Relaxed structures from a DFT study of dicobalt hexacarbonyl tert-butylacetylene adsorbed on amorphous HfO2 with 6.7 OH per nm²

They can include metastable forms and reference structures, such as a clean host or a free molecule. Learned potentials proposed many of the starting structures, and made any amorphous part.

A slab (H28Hf56O126), relaxed in r2SCAN+rVV10 with the first 98 atoms held:
210
Lattice="15.2472 0 0 -0.319 15.6743 0 0 0 30" pbc="T T F"
H 7.604 2.005 5
H -0.179 9.842 5
O 8.225 2.324 5.655
O 0.442 10.161 5.655
H 1.45 0.731 6.021
H 4.524 0.803 6.006
H 8.914 8.568 6.021
H 11.988 8.641 6.006
O 8.821 7.727 6.479
O 1.038 15.564 6.479
O 3.826 1.022 6.627
O 11.291 8.86 6.627
H 10.919 1.131 6.691
H 3.136 8.968 6.691
O 7.547 5.319 6.869
O -0.236 13.156 6.869
O 5.129 7.232 7.066
O 12.593 15.069 7.066
Hf 7.816 3.453 7.209
H 10.625 4.383 7.22
Hf 0.033 11.29 7.209
H 2.842 12.22 7.22
O 5.897 3.012 7.3
O 10.089 3.586 7.311
O 13.361 10.85 7.3
O 2.306 11.423 7.311
O 10.721 0.922 7.61
Hf 7.031 7.106 7.559
O 2.938 8.759 7.61
Hf 14.495 14.944 7.559
O 2.511 3.734 7.75
O 9.975 11.571 7.75
O 11.856 6.194 7.916
Hf 10.344 7.409 7.914
O 4.073 14.031 7.916
Hf 2.561 15.247 7.914
Hf 4.123 2.649 7.981
H 1.353 7.215 7.958
Hf 11.587 10.486 7.981
H 8.817 15.052 7.958
O 14.827 1.235 8.287
O 7.044 9.072 8.287
O 0.89 6.638 8.578
O 8.354 14.475 8.578
O 14.596 4.25 8.751
Hf 4.214 7.455 8.782
O 6.813 12.088 8.751
Hf 11.678 15.292 8.782
O 8.764 6.704 8.932
O 0.981 14.541 8.932
Hf 10.463 2.474 9.042
Hf 2.68 10.312 9.042
O 3.262 1.059 9.13
O 8.433 2.797 9.117
Hf 1.417 4.688 9.109
O 10.726 8.896 9.13
O 0.65 10.634 9.117
Hf 8.881 12.526 9.109
Hf 13.088 5.505 9.356
O 3.423 5.713 9.389
O 6.07 6.754 9.431
Hf 5.305 13.342 9.356
O 10.887 13.55 9.389
O 13.534 14.591 9.431
O 11.571 4.074 9.567
O 3.788 11.911 9.567
O 12.37 1.489 9.836
Hf 14.381 2.308 9.78
O 4.587 9.326 9.836
Hf 6.598 10.145 9.78
O 4.514 3.097 9.872
O 11.978 10.934 9.872
O 10.217 0.44 9.973
O 13.995 7.212 9.951
O 2.434 8.277 9.973
O 6.212 15.049 9.951
O 1.076 2.909 10.215
O 8.54 10.746 10.215
O 6.831 4.718 10.661
Hf 7.788 6.702 10.7
Hf 0.68 7.495 10.69
O 14.295 12.555 10.661
Hf 0.005 14.54 10.7
Hf 8.144 15.332 10.69
Hf 4.758 4.939 10.828
Hf 12.222 12.776 10.828
Hf 2.804 2.056 10.92
Hf 10.268 9.893 10.92
O 0.854 5.526 10.956
O 8.318 13.363 10.956
O 11.955 6.266 11.061
O 4.172 14.104 11.061
O 10.081 2.694 11.168
Hf 8.046 3.218 11.179
O 13.575 4.257 11.203
O 2.298 10.531 11.168
Hf 0.263 11.055 11.179
O 5.792 12.095 11.203
O 1.736 0.349 11.336
O 14.595 0.889 11.264
O 7.278 1.347 11.329
O 9.2 8.186 11.336
O 6.812 8.726 11.265
O 14.743 9.184 11.329
O 9.19 5.189 11.55
O 3.048 4.079 11.596
Hf 11.31 4.39 11.634
O 10.512 11.916 11.596
Hf 3.527 12.228 11.634
O 1.407 13.026 11.55
Hf 11.374 0.889 11.744
Hf 3.591 8.726 11.744
O 4.587 6.864 11.79
Hf 13.144 7.803 11.767
O 12.051 14.701 11.79
Hf 5.361 15.641 11.766
O 4.214 1.24 12.159
O 11.679 9.078 12.159
O 9.629 0.075 12.467
O 12.135 2.623 12.489
O 1.846 7.912 12.468
O 4.352 10.46 12.489
Hf 14.954 4.73 12.61
O 14.543 6.73 12.607
Hf 7.171 12.568 12.61
O 6.759 14.567 12.607
O 7.344 6.66 12.728
O 14.809 14.497 12.728
O 5.151 4.564 12.917
O 12.615 12.402 12.917
Hf 0.575 0.93 12.992
Hf 8.039 8.767 12.991
O 2.187 2.273 13.236
O 7.883 3.569 13.243
O 9.651 10.11 13.236
O 0.1 11.406 13.243
O 14.931 2.765 13.259
O 7.148 10.603 13.259
O 10.695 4.799 13.53
O 2.912 12.637 13.53
Hf 3.08 4.212 13.582
Hf 10.544 12.05 13.581
O 11.815 0.54 13.833
O 1.387 5.271 13.801
Hf 8.738 5.509 13.758
Hf 5.472 6.686 13.751
O 4.032 8.377 13.833
O 8.851 13.109 13.802
Hf 0.955 13.346 13.758
Hf 12.936 14.523 13.751
H 15.002 7.15 13.924
H 7.219 14.989 13.923
O 5.942 1.391 14.011
O 13.407 9.228 14.011
Hf 13.132 2.312 14.141
O 13.414 4.494 14.092
O 9.446 7.581 14.066
Hf 5.349 10.149 14.141
O 5.63 12.331 14.092
O 1.663 15.418 14.066
Hf 3.675 1.022 14.164
Hf 11.138 8.859 14.163
O 12.245 7.08 14.304
O 4.461 14.917 14.307
O 14.251 0.579 14.395
Hf 6.188 3.422 14.374
Hf 2.194 7.289 14.376
O 6.468 8.416 14.395
Hf 13.651 11.259 14.374
Hf 9.659 15.126 14.376
O 3.735 5.944 14.62
O 11.199 13.781 14.62
O 4.111 3.028 14.821
O 0.127 7.402 14.843
O 11.575 10.865 14.82
O 7.591 15.241 14.842
O 6.816 5.369 14.858
O 14.28 13.206 14.858
Hf 11.877 5.27 15.086
Hf 4.094 13.107 15.087
O 11.995 3.106 15.71
O 9.771 5.311 15.707
O 4.212 10.942 15.711
O 1.987 13.147 15.707
Hf 6.266 0.317 15.802
Hf 13.73 8.155 15.801
O 10.103 0.677 15.954
H 11.27 2.518 15.998
O 2.319 8.516 15.953
H 3.487 10.354 15.998
O 4.205 0.862 16.248
O 6.672 2.445 16.164
O 11.668 8.7 16.247
O 14.134 10.282 16.165
H 9.332 0.74 16.538
H 9.384 5.775 16.455
H 1.549 8.579 16.537
H 1.599 13.609 16.455
H 4.141 1.744 16.632
O 13.004 6.232 16.614
H 11.605 9.583 16.629
O 5.227 14.065 16.612
H 7.143 2.624 16.982
H 14.605 10.463 16.982
O 7.383 0.41 17.491
H 13.274 5.961 17.492
O 14.848 8.246 17.489
H 5.514 13.782 17.481
H -0.113 7.484 17.995
H 7.348 15.328 18.005
